Relaxed surfaces of LiMgNa3S3O12 (Ia-3)

Miller indices refer to the conventional cell with roughly a = 12.0 Å. A slab's termination, or an adsorbate's site, needn't be the most stable one. Unless it was free, the lattice is the bulk crystal's, which may come from another functional.

A (310) slab (12 Li, 12 Mg, 36 Na, 144 O and 36 S atoms), relaxed in r2SCAN with the first 102 atoms held:
240
Lattice="11.9951 0 0 -5.9975 18.9659 0 0 0 28.1273" pbc="T T F"
O -0.563 9.562 11.61
O 3.475 12.511 11.641
O -0.563 3.21 11.698
S 2.999 2.403 11.8
O 1.05 5.066 11.787
S 5.998 7.016 11.864
Na 0 7.239 11.939
O -4.045 14.406 11.94
Na 8.996 2.329 12.023
O 7.047 5.97 12.088
O 0.734 0.222 12.167
O 3.542 9.681 12.25
O -1.953 15.475 12.297
O 4.045 1.594 12.444
S -4.397 18.018 12.371
Na -1.366 18.018 12.371
S 1.601 18.018 12.371
Na 4.631 18.018 12.371
O 9.539 7.388 12.491
O -5.264 16.847 12.574
O 1.05 11.099 12.653
Na 2.999 14.741 12.718
O 1.953 2.663 12.801
Na 5.998 9.831 12.803
S 0 10.053 12.877
S -2.999 14.667 12.941
O 7.047 12.003 12.955
O 5.434 13.859 13.043
O 9.473 4.558 13.1
O 5.434 7.508 13.131
O 8.453 9.38 13.155
O 2.522 17.171 13.195
O 0.734 18.832 13.236
Li 0 1.897 13.319
Li 5.998 1.897 13.319
Mg -2.999 11.38 13.319
Mg 2.999 11.38 13.319
O 5.264 3.927 13.402
O 3.475 5.588 13.443
O -2.456 13.379 13.483
O 0.563 15.251 13.507
O -3.475 18.201 13.538
O 0.563 8.9 13.595
S 8.996 8.092 13.697
O -1.05 10.756 13.683
O 10.042 1.13 13.837
S 5.998 12.706 13.761
Na 0 12.928 13.835
Na 2.999 8.018 13.919
O 4.948 11.66 13.985
O -0.734 5.912 14.063
O -3.542 15.371 14.147
O 7.95 2.199 14.193
Na 1.366 4.741 14.267
S 4.397 4.741 14.267
Na 7.364 4.741 14.267
S 10.394 4.741 14.267
O 7.95 7.284 14.341
O 2.456 13.078 14.388
O -0.734 3.571 14.471
O -1.05 16.789 14.55
Na 2.999 1.465 14.615
O -1.953 8.353 14.697
Na 5.998 15.52 14.699
S 8.996 1.39 14.837
S 0 15.743 14.773
O 0.563 0.583 14.939
O 4.948 17.693 14.851
O 2.522 10.248 14.996
O 6.561 13.197 15.027
O 3.475 3.894 15.091
O 5.264 5.556 15.133
O 3.542 15.069 15.051
Li 0 7.586 15.215
Li 5.998 7.586 15.215
Mg -2.999 17.069 15.215
Mg 2.999 17.069 15.215
O 6.731 9.617 15.298
O -3.475 11.278 15.34
O 8.453 0.103 15.38
O 5.434 1.975 15.403
O 9.473 4.925 15.435
O -0.563 14.59 15.492
S 2.999 13.782 15.594
O 1.05 16.445 15.58
O 1.953 6.82 15.734
S 5.998 18.396 15.658
Na 0 18.618 15.732
Na -2.999 13.708 15.816
O -4.948 17.35 15.881
O 9.539 2.095 16.043
O 0.734 11.602 15.96
O 4.045 7.889 16.09
Na -1.366 10.431 16.164
S 1.601 10.431 16.164
Na 4.631 10.431 16.164
S 7.598 10.431 16.164
O 4.045 12.974 16.238
O -2.456 18.768 16.284
O 7.047 3.513 16.446
O 0.734 9.261 16.368
Na 8.996 7.154 16.511
O 8.521 6.728 7.316
O 5.128 17.895 7.429
O 1.11 5.833 7.485
O 2.6 7.751 7.748
Li 6.403 3.892 7.89
O 7.853 2.942 8.225
Na -1.213 5.942 8.245
Na 2.952 9.932 8.277
O 5.169 2.214 8.379
S 1.723 6.764 8.423
S 7.663 6.84 8.48
O 6.845 8.089 8.479
O 3.169 14.876 8.498
O 10.034 3.876 8.58
O 6.676 5.699 8.552
O 6.83 0.391 8.749
Na 4.693 6.957 8.737
Li 4.992 14.872 8.728
S 5.712 17.833 8.739
O -5.041 18.711 8.81
Na 2.589 3.669 8.936
O 2.218 16.991 9.099
S 8.926 3.173 9.177
O 0.669 7.465 9.209
O 6.073 16.457 9.153
S 5.69 1.172 9.293
O 2.645 5.963 9.349
O 3.507 11.901 9.303
Na 0.014 17.123 9.255
O -2.535 12.94 9.385
O 4.595 0.111 9.456
O -0.833 11.198 9.495
Mg 2.752 18.881 9.511
S 2.576 15.623 9.607
Mg 2.647 0.015 9.718
O 9.402 1.83 9.684
O 0.547 3.919 9.714
O 8.55 6.829 9.704
Li 5.867 9.294 9.849
O 4.775 18.425 9.768
Li 0.135 9.533 9.876
Na -0.186 1.616 10.017
O 4.047 8.762 10.056
O 5.182 13.457 10.103
O 1.329 14.944 10.065
S -1.679 12.158 10.266
O 8.396 3.896 10.401
O 1.945 9.781 10.4
S 4.374 12.252 10.439
Na 1.337 12.378 10.353
O 2.427 1.737 10.575
O 6.051 1.758 10.581
O 5.362 11.17 10.699
Na 7.443 12.637 10.667
O 3.529 15.762 10.731
O -1.061 5.416 10.762
Na 9.031 9.012 10.885
S -0.011 4.375 10.987
O 4.954 6.334 11.034
Na 5.935 4.076 11.078
S 2.989 8.985 11.063
O -0.77 13.002 11.082
O 3.545 3.682 11.222
O 6.582 8.176 11.165
O -2.612 11.376 11.191
O -3.497 17.793 11.196
Na 5.984 15.264 11.262
Mg 2.997 5.698 11.442
Mg 8.997 5.678 11.405
O 0.722 17.213 11.498
O 2.474 18.886 11.515
O 2.44 7.697 11.56
Li -0.18 15.059 11.702
Na 0.022 2.211 16.52
O 1.942 14.062 16.543
S 6.005 2.482 16.695
O 1.08 4.274 16.734
S 3.009 7.044 16.743
Li 5.84 13.442 16.944
O 5.393 18.898 16.9
O 2.435 1.84 16.964
Mg 9.019 3.874 17.036
O 8.48 9.563 16.986
O 6.728 11.254 17.004
O -2.499 15.859 17.013
Mg 3.073 3.785 17.059
O -0.517 6.122 17.084
O 3.576 5.76 17.234
O 2.484 10.66 17.328
O 5.323 15.388 17.276
O 3.419 16.962 17.287
O 6.64 1.37 17.413
Na 0.007 13.122 17.385
S 3.024 0.532 17.519
O 4.959 3.186 17.479
Na 8.704 0.257 17.68
O -1.056 3.834 17.713
S 0.035 4.878 17.659
O -2.464 12.656 17.718
O -0.534 17.152 17.71
O 2.447 7.714 17.93
O 6.111 7.931 17.853
O 8.394 5.455 18.032
Na 1.412 15.796 17.963
S 4.37 16.12 18.15
O -4.092 18.737 18.096
S -1.517 16.159 18.152
O 7.337 13.48 18.408
O 4.061 0.789 18.46
O -0.714 14.916 18.483
Na 5.741 5.68 18.623
Na -4.411 15.909 18.604
Li -5.805 18.504 18.559
O -1.257 9.904 18.693
Mg 2.651 9.4 18.818
O 4.635 9.698 18.756
O 9.133 7.573 18.895
S -3.39 12.811 18.861
O 3.541 15.235 18.947
O 0.638 5.106 18.954
Mg 8.709 9.523 19.039
O 5.168 17.036 19.004
S 5.635 8.565 19.089
S 8.723 6.177 19.346
Na -0.413 7.237 19.323
O -2.304 16.543 19.307
Na 6.031 11.463 19.366
O 8.262 11.462 19.393
O -0.03 11.894 19.405
O 6.776 9.278 19.737
O 0.925 9.668 19.694
S -0.348 10.483 19.754
O -2.816 13.606 19.94
Li -0.975 13.598 19.9
O 9.877 5.581 19.982
O 4.942 7.633 19.956
O 7.506 6.2 20.125
O -0.973 10.347 21.045

A (310) slab (20 Li, 20 Mg, 60 Na, 240 O and 60 S atoms), relaxed in r2SCAN with the first 102 atoms held:
400
Lattice="11.9951 0 0 -5.9975 18.9659 0 0 0 35.7136" pbc="T T F"
O 5.434 1.975 15.403
O 9.473 4.925 15.435
O -0.563 14.59 15.492
S 2.999 13.782 15.594
O 1.05 16.445 15.58
O 1.953 6.82 15.734
S 5.998 18.396 15.658
Na 0 18.618 15.732
Na -2.999 13.708 15.816
O -4.948 17.35 15.881
O 9.539 2.095 16.043
O 0.734 11.602 15.96
O 4.045 7.889 16.09
Na -1.366 10.431 16.164
S 1.601 10.431 16.164
Na 4.631 10.431 16.164
S 7.598 10.431 16.164
O 4.045 12.974 16.238
O -2.456 18.768 16.284
O 7.047 3.513 16.446
O 0.734 9.261 16.368
Na 8.996 7.154 16.511
Na 0 2.244 16.596
O 1.953 14.043 16.594
S 5.998 2.467 16.67
O 1.05 4.417 16.748
S 2.999 7.08 16.734
O -0.563 6.273 16.836
O 2.456 1.793 16.948
O -2.522 15.938 16.893
O 5.434 18.887 16.924
O 8.52 9.584 16.988
O 6.731 11.245 17.029
Mg 2.999 3.793 17.112
Mg 8.996 3.793 17.112
Li 0 13.276 17.112
Li 5.998 13.276 17.112
O 5.264 15.307 17.195
O 3.475 16.968 17.236
O 3.542 5.793 17.276
O 6.561 7.665 17.3
O 2.522 10.614 17.331
O 6.561 1.314 17.388
S 2.999 0.506 17.49
O 4.948 3.169 17.476
S 0 5.12 17.554
Na 5.998 5.342 17.628
O -1.953 12.509 17.63
Na 8.996 0.432 17.713
O -1.05 4.074 17.778
O 2.456 7.785 17.94
O -0.734 17.292 17.857
O -4.045 13.579 17.987
Na -4.631 16.121 18.06
S -1.601 16.121 18.06
Na 1.366 16.121 18.06
S 4.397 16.121 18.06
O -4.045 18.663 18.134
O 8.453 5.492 18.181
O 4.948 9.202 18.343
O -0.734 14.95 18.264
Na 2.999 12.844 18.408
O 4.045 0.767 18.491
Na 0 7.934 18.492
S 5.998 8.156 18.566
O -1.05 10.107 18.644
S -2.999 12.77 18.63
O 0.563 11.962 18.732
O 8.52 2.662 18.79
O 0.563 5.611 18.821
O 9.539 7.483 18.845
O 3.475 15.274 18.884
O 5.264 16.935 18.926
Li 0 0 19.009
Li 5.998 0 19.009
Mg -2.999 9.483 19.009
Mg 2.999 9.483 19.009
O 0.734 2.031 19.092
O 2.522 3.692 19.133
O -3.542 11.483 19.173
O 5.434 13.355 19.197
O -2.522 16.304 19.228
O 5.434 7.004 19.285
S 8.996 6.196 19.387
O 7.047 8.859 19.373
S 0 10.809 19.451
Na 5.998 11.032 19.525
O 1.953 18.199 19.527
Na 2.999 6.122 19.609
O 1.05 9.763 19.674
O 6.731 4.015 19.753
O -2.456 13.474 19.837
O 10.042 0.302 19.883
S 1.601 2.845 19.957
Na 4.631 2.845 19.957
S 7.598 2.845 19.957
Na 10.629 2.845 19.957
O 10.042 5.387 20.031
O 3.542 11.181 20.077
O 6.731 1.674 20.161
O 7.047 14.892 20.239
Na -2.999 18.534 20.305
O 8.569 6.758 7.327
O 1.236 5.802 7.394
O 4.926 18.025 7.541
O 2.726 7.722 7.622
Li 6.375 3.883 7.825
O 5.148 2.195 8.163
O 7.829 2.964 8.232
Na -1.132 5.93 8.232
Na 3.066 9.867 8.164
S 1.818 6.777 8.31
O 6.701 5.701 8.501
S 7.684 6.843 8.471
O 6.868 8.093 8.488
O 10.016 3.888 8.612
Li 4.989 14.894 8.62
O 6.746 0.352 8.683
Na 4.755 6.962 8.732
O 3.137 14.864 8.66
Na 2.505 3.757 8.768
S 5.592 17.905 8.813
O -5.155 18.768 8.845
O 3.859 11.822 8.889
O 0.748 7.514 9.032
O 5.97 16.512 9.142
S 5.599 1.19 9.15
S 8.894 3.187 9.193
O 4.468 0.168 9.324
O 2.704 6.012 9.297
O 2.171 16.972 9.274
Na -0.058 17.188 9.283
O -2.391 12.929 9.377
O -0.74 11.14 9.511
Mg 2.662 18.916 9.539
O 0.518 4.164 9.636
O 9.368 1.842 9.688
O 8.537 6.819 9.716
Mg 2.54 0.083 9.786
Na -0.246 1.793 9.835
O 5.406 13.437 9.843
S 2.594 15.627 9.783
Li 5.948 9.269 9.862
Li 0.226 9.45 9.897
O 4.701 18.461 9.901
O 4.105 8.758 10.043
S 4.621 12.186 10.094
Na 1.481 12.347 10.233
O 2.032 9.847 10.341
S -1.569 12.12 10.265
O 1.397 14.918 10.327
O 5.943 1.824 10.412
O 2.175 1.898 10.414
O 8.372 3.902 10.422
O 5.631 11.137 10.417
Na 7.555 12.646 10.552
O -1.102 5.562 10.767
S -0.031 4.532 10.936
Na 9.052 8.995 10.856
O 3.595 15.8 10.859
S 3.043 9.023 11.03
O 3.489 3.731 11.088
Na 5.894 4.02 11.073
O 4.96 6.32 11.055
O -0.649 12.949 11.088
O 6.606 8.134 11.243
O -2.532 11.364 11.181
O 3.661 12.385 11.219
Na 5.971 15.264 11.225
O -3.625 17.765 11.223
Mg 2.977 5.747 11.358
Mg 8.945 5.69 11.382
O 8.265 0.082 11.523
O 2.448 7.759 11.537
O 0.547 17.332 11.538
S 2.876 2.472 11.637
O -0.57 3.328 11.589
O -0.507 9.478 11.655
Li -0.165 14.884 11.661
O 1.023 5.203 11.767
S 5.99 6.978 11.924
O -4.003 14.4 11.942
O 3.861 1.506 12.118
Na 9.181 2.42 12.071
O 7.015 5.914 12.143
O 0.713 0.279 12.189
Na -0.146 7.2 12.203
O 3.601 9.72 12.219
O -1.883 15.443 12.282
Na -1.512 17.839 12.439
S -4.491 18.028 12.423
S 1.415 18.167 12.384
Na 4.51 18.168 12.388
O 9.494 7.375 12.491
O 1.097 11.071 12.636
O 6.587 16.908 12.64
O 1.931 2.774 12.713
Na 2.848 14.839 12.77
S 0.052 10.034 12.907
O 7.053 11.989 12.908
O 5.384 13.798 12.947
S -2.948 14.651 12.912
Na 6.101 9.785 12.96
O 9.459 4.583 13.092
O 8.463 9.389 13.146
O 6.539 0.019 13.245
O 5.389 7.47 13.163
O 2.37 17.346 13.181
Mg -2.978 11.384 13.273
Mg 3.032 11.386 13.314
Li 0.006 1.882 13.381
O 5.194 3.818 13.354
O 3.453 5.529 13.377
O -2.389 13.353 13.435
O 0.584 15.231 13.516
Li 6.094 1.939 13.637
O -3.528 18.184 13.55
S 8.982 8.096 13.703
O 0.614 8.903 13.652
O -1.015 10.75 13.663
S 5.986 12.689 13.696
O 10.046 1.135 13.831
Na 3 8.025 13.948
O 4.95 11.624 13.934
Na 0.054 12.857 13.986
O -0.738 5.912 14.074
O -3.483 15.362 14.118
O 7.977 2.236 14.171
S 4.353 4.678 14.221
S 10.382 4.746 14.263
Na 1.347 4.782 14.339
Na 7.361 4.785 14.316
O 7.925 7.309 14.35
O -0.752 3.564 14.431
O 2.468 13.076 14.365
O -1.04 16.781 14.534
Na 2.968 1.465 14.598
O -1.948 8.347 14.677
Na 5.968 15.501 14.734
S 9.001 1.405 14.838
S 0.004 15.738 14.782
O 4.937 17.703 14.848
O 0.56 0.584 14.929
O 2.525 10.258 14.988
O 6.534 13.205 14.955
O 3.527 15.074 15.031
O 3.425 3.854 15.054
O 5.237 5.481 15.066
O 8.426 0.126 15.349
O 6.721 9.613 15.298
O -3.487 11.267 15.311
Mg -2.995 17.054 15.273
Mg 3.002 17.084 15.265
Li 0.06 7.547 15.386
Li 5.993 7.661 15.394
O 7.939 6.462 20.369
Na 0.018 13.585 20.526
S 5.997 13.846 20.466
O 1.061 15.795 20.491
S 2.997 18.466 20.542
O -0.549 17.661 20.591
O 3.583 8.418 20.688
O -0.582 11.302 20.699
O 2.42 13.152 20.73
O 2.529 1.992 20.766
O 0.75 3.67 20.808
Li 5.991 5.695 20.936
Mg -3.001 15.176 20.946
O -0.62 7.664 20.962
O -2.472 9.286 20.961
Mg 2.972 15.154 20.953
O 0.515 0.11 21.128
O 8.511 3.019 21.118
O 3.532 17.172 21.08
O 6.573 12.701 21.161
O 4.924 14.539 21.244
Li 0.123 5.694 21.335
S 2.969 11.868 21.289
S 0.012 16.502 21.303
O 4.079 4.957 21.406
O -1.032 15.462 21.526
Na 6.024 16.737 21.545
O 5.423 9.758 21.638
Na -3.117 11.853 21.554
O 8.458 0.213 21.741
O 2.007 6.037 21.777
S -1.512 8.493 21.793
S 4.53 8.607 21.837
Na 1.448 8.625 21.945
O 1.923 11.049 21.908
O -3.539 16.871 21.921
O 5.362 7.41 22.04
Na 7.476 8.515 21.96
O 10.919 1.659 22.195
Na 8.939 5.202 22.2
O 3.999 12.13 22.294
Na 5.987 0.351 22.366
S -0.022 0.621 22.408
O 4.95 2.533 22.403
S 3.046 5.219 22.427
O 6.564 4.394 22.483
O -2.391 7.614 22.631
O -0.693 9.367 22.624
O -3.49 14.071 22.616
O 0.603 16.994 22.558
O -2.449 18.859 22.618
Mg 2.981 1.881 22.838
Li -0.162 11.312 22.773
O 0.553 13.282 22.898
O 2.402 14.887 22.934
Mg 9.035 1.872 22.985
O 2.505 3.939 22.973
O 3.643 8.849 23.008
O 5.411 18.445 23.146
O 1.058 1.307 23.178
S 6.005 3.234 23.195
S -2.989 17.555 23.152
O 8.054 10.442 23.272
Li 6.209 11.088 23.272
O -0.294 5.79 23.363
O 6.536 15.283 23.419
O 7.045 2.217 23.475
Na 3.027 17.616 23.453
O 3.609 5.935 23.613
Na 4.509 13.949 23.642
O -1.978 11.71 23.661
S 7.464 14.176 23.691
O -1.927 16.742 23.739
O 9.468 3.644 23.836
O 6.708 12.937 23.831
S 1.426 14.104 23.761
O 1.271 7.551 24.016
Na -1.527 14.131 23.991
Na -0.153 3.585 24.138
Na 6.105 6.038 24.086
O -4.05 17.787 24.115
Na 3.083 10.993 24.233
S -2.942 10.795 24.313
Li -0.135 17.114 24.426
O 5.423 3.75 24.457
S 0.313 6.516 24.506
O 7.235 8.076 24.456
O 8.575 5.733 24.586
Mg 9.303 7.614 24.623
Mg 3.201 7.747 24.608
O 0.566 14.993 24.555
O 9.455 0.683 24.746
O 2.247 13.244 24.652
O 5.332 0.142 24.776
O -2.29 9.577 24.845
O 5.642 9.926 24.792
O 3.48 1.769 24.892
O -3.772 14.46 24.945
Na 5.965 16.81 24.968
S 9.12 4.41 25.102
Na 3.105 4.157 25.227
O -0.761 7.245 25.244
O 3.398 16.475 25.332
O 1.06 5.576 25.358
O 5.07 7.635 25.352
S 6.175 8.662 25.358
Na 1.438 0.553 25.537
O -0.537 1.876 25.491
O -3.598 11.452 25.459
O -0.093 11.673 25.596
S 4.436 0.877 25.695
O 2.556 9.257 25.71
O 8.039 3.733 25.814
S 10.448 0.891 25.888
O 10.303 4.601 25.887
O 4.708 13.769 25.873
Li 6.349 3.155 25.974
O 1.165 17.197 26.018
O 5.224 18.587 26.153
Na -0.269 9.456 26.366
Mg -3.542 13.14 26.386
O 3.609 0 26.508
O 5.298 1.749 26.546
O -1.554 13.459 26.467
S 2.456 16.573 26.458
O 3.182 11.377 26.616
Na 7.566 0.466 26.667
O 6.713 8.871 26.683
Mg 2.653 13.29 26.737
S -0.519 12.345 26.823
Na -0.094 15.234 26.917
S 2.773 9.97 27.036
O 2.166 15.222 26.992
O 9.685 1.263 27.065
S 5.394 14.102 27.15
O 5.754 15.538 27.178
Na 5.593 10.886 27.251
O 6.664 13.281 27.253
O 0.639 13.094 27.396
Li 4.847 17.278 27.525
O 2.987 17.407 27.544
O 1.515 9.976 27.75
O 3.893 9.392 27.752
O -1.169 11.449 27.756
O 4.47 13.701 28.213

A (211) slab (12 Li, 12 Mg, 36 Na, 144 O and 36 S atoms), relaxed in r2SCAN with the first 141 atoms held:
240
Lattice="10.388 0 0 0 16.9636 0 0 0 31.8801" pbc="T T F"
O 10.01 16.843 11.668
O 4.657 8.435 11.784
Na 7.868 0.966 11.901
S 2.655 15.975 11.914
Na 2.52 7.327 12.01
S 7.733 9.614 11.997
O 4.107 16.243 12.174
O 8.12 6.003 12.307
O 9.162 9.399 12.267
O 5.339 4.12 12.408
O 3.084 2.462 12.51
O 10.371 4.194 12.519
O 5.731 1.715 12.748
O 7.57 3.2 12.777
O 0.378 6.582 12.834
O 7.493 13.717 12.75
O 2.237 5.103 12.901
O 9.82 12.002 12.908
O 2.434 11.74 12.97
O 4.492 13.64 13.008
S 6.118 3.109 13.139
Na 0.943 13.877 13.126
S 0.807 5.23 13.221
O 6.908 9.523 13.245
Na 5.983 11.757 13.234
O 6.908 15.969 13.164
O 1.876 16.102 13.155
O 1.876 9.464 13.364
O 6.281 6.72 13.607
S 7.733 6.361 13.709
S 7.733 14.843 13.709
Li 0 0 13.792
Mg 5.194 0 13.792
O 1.226 1.779 13.824
Li 0 8.482 13.792
Mg 5.194 8.482 13.792
O 9.162 15.184 13.76
S 2.655 2.12 13.875
S 2.655 10.602 13.875
O 4.107 10.244 13.977
O 8.512 7.499 14.22
Na 4.405 5.207 14.35
O 3.48 7.441 14.339
O 8.512 0.862 14.429
O 3.48 0.994 14.42
S 9.581 11.734 14.363
S 4.27 13.854 14.446
Na 9.445 3.086 14.459
O 5.896 3.323 14.577
O 7.954 5.223 14.614
O 0.568 4.962 14.676
O 10.01 10.382 14.75
O 8.151 11.861 14.684
O 2.895 3.247 14.834
O 2.818 13.764 14.807
O 4.657 15.248 14.837
O 0.017 12.77 15.065
O 7.304 14.502 15.074
O 5.049 12.843 15.176
O 1.226 7.564 15.317
O 2.268 10.96 15.277
O 6.281 0.721 15.411
S 2.655 7.35 15.587
Na 7.868 9.636 15.574
S 7.733 0.989 15.67
Na 2.52 15.998 15.683
O 5.731 8.529 15.8
O 0.378 0.121 15.916
O 2.895 5.956 16.083
Na 9.445 6.361 16.132
Na 9.445 14.843 16.132
O 7.954 2.341 16.203
Mg 1.731 4.241 16.241
Li 6.925 4.241 16.241
Mg 1.731 12.723 16.241
Li 6.925 12.723 16.241
Na 4.405 2.12 16.349
O 5.896 6.141 16.278
Na 4.405 10.602 16.349
O 0.568 2.526 16.398
O 3.084 8.361 16.565
O 8.12 16.917 16.681
S 6.118 7.493 16.811
Na 0.943 9.448 16.798
S 0.807 1.132 16.894
Na 5.983 15.809 16.907
O 7.57 7.761 17.071
O 2.237 0.917 17.164
O 1.195 14.485 17.204
O 8.802 12.602 17.305
O 6.547 10.943 17.407
O 3.445 12.676 17.416
O 0.568 5.235 17.647
O 9.193 10.197 17.645
O 0.644 11.682 17.674
O 3.841 15.064 17.731
O 2.895 3.52 17.805
O 5.7 13.584 17.797
O 5.896 3.259 17.867
O 7.954 5.158 17.905
Na 4.405 5.395 18.023
S 9.581 11.591 18.036
O 10.371 1.041 18.142
Na 9.445 3.275 18.131
O 10.371 7.487 18.061
O 5.339 7.62 18.052
S 4.27 13.711 18.118
O 5.339 0.982 18.261
O 9.744 15.201 18.504
S 0.807 6.361 18.606
S 0.807 14.843 18.606
Li 3.463 0 18.689
Mg 8.657 0 18.689
O 2.237 6.703 18.657
Li 3.463 8.482 18.689
Mg 8.657 8.482 18.689
O 4.688 10.261 18.721
S 6.118 2.12 18.772
S 6.118 10.602 18.772
O 7.57 1.762 18.874
O 1.586 15.981 19.117
Na 7.868 13.689 19.247
O 6.943 15.922 19.236
S 2.655 3.252 19.26
S 7.733 5.373 19.343
O 1.586 9.344 19.326
O 6.943 9.476 19.317
Na 2.52 11.568 19.356
O 9.359 11.805 19.474
O 1.029 13.705 19.511
O 3.084 1.9 19.647
O 1.226 3.379 19.581
O 4.03 13.444 19.573
O 6.281 5.282 19.704
O 8.12 6.766 19.734
O 6.358 11.728 19.731
O 3.48 4.288 19.962
O 0.378 6.02 19.971
O 8.512 4.361 20.073
O 5.731 2.479 20.174
O 4.688 16.046 20.214
O 1.697 12.462 7.172
O 5.211 14.964 7.327
O 9.106 11.607 7.387
Na 2.406 4.35 7.609
O 4.605 5.151 7.663
O 0.623 5.925 7.823
O 9.98 3.272 7.868
Na 8.231 4.818 7.853
O 3.645 7.312 7.879
Na 5.626 12.584 7.944
O 6.687 3.053 8.01
O 1.866 10.23 8.102
Na 10.306 13.46 8.187
S 2.183 11.675 8.289
O 3.234 15.911 8.392
O 9.084 1.087 8.457
S 4.649 6.37 8.453
O 6.009 6.981 8.473
O 7.125 10.764 8.509
O 3.631 11.838 8.516
S 4.64 15.415 8.578
S 8.525 11.243 8.663
S 9.959 2.185 8.832
Mg 2.582 8.597 8.853
Li 6.408 9.006 8.921
Li 7.345 0.349 8.965
O 0.993 1.651 8.976
Mg 1.658 16.767 9.13
O 5.432 16.514 9.207
S 0.684 5.926 9.279
S 6.361 3.089 9.421
O 9.321 10.258 9.422
O 4.655 9.231 9.497
O 8.482 12.547 9.482
O 0.027 15.759 9.487
O 1.523 12.173 9.564
O 4.632 14.277 9.551
O 4.904 3.192 9.686
O 1.173 7.289 9.745
O 1.562 4.874 9.803
O 9.677 5.776 9.848
O 4.266 6.107 9.89
O 7.075 4.276 10.043
O 6.811 1.842 10.1
O 9.594 2.709 10.202
Li 3.242 13.07 10.206
Na 9.45 8.11 10.276
O 8.16 15.957 10.383
Na 4.534 1.184 10.73
S 9.585 15.761 10.731
Li 4.052 4.429 10.823
O 2.7 9.362 10.76
S 4.195 9.533 10.862
O 2.286 0.109 10.961
Na 6.225 6.57 10.968
O 7.278 8.673 10.964
Mg 8.776 4.373 11.182
Na 1.118 2.29 11.35
Na 0.928 10.728 11.272
O 4.592 10.839 11.324
O 9.772 14.41 11.318
O 2.421 14.672 11.312
Na 5.904 14.959 11.252
Mg 8.628 12.704 11.419
O 7.53 11.022 11.572
Na 0.957 0.923 20.202
O 9.71 9.141 20.327
Na 6.029 7.7 20.39
S 6.122 15.786 20.49
S 0.793 9.459 20.586
Li 10.381 4.37 20.779
Li 0.034 12.728 20.768
Na 2.648 14.88 20.81
O 9.4 16.811 20.831
Mg 5.199 12.646 20.903
Na 2.659 6.87 21.024
O 6.264 14.373 20.98
O 4.143 8.72 21.08
Na 8.024 10.527 21.1
O 0.892 10.84 21.098
Mg 6.732 3.867 21.151
Na 4.469 1.095 21.297
O 9.571 14.416 21.382
O 6.526 16.732 21.527
O 1.199 8.467 21.589
O 4.178 11.144 21.551
Na 9.605 7.052 21.689
S 9.935 15.779 21.829
O 1.024 15.962 21.863
O 6.1 9.748 22.044
S 4.61 9.759 22.069
O 7.948 3.024 22.521
O 7.299 5.281 22.517
O 9.674 4.772 22.559
Na 8.124 0.834 22.68
S 8.352 4.38 23.129
O 9.361 16.068 23.137
O 4.053 9.536 23.37
O 8.342 4.347 24.555
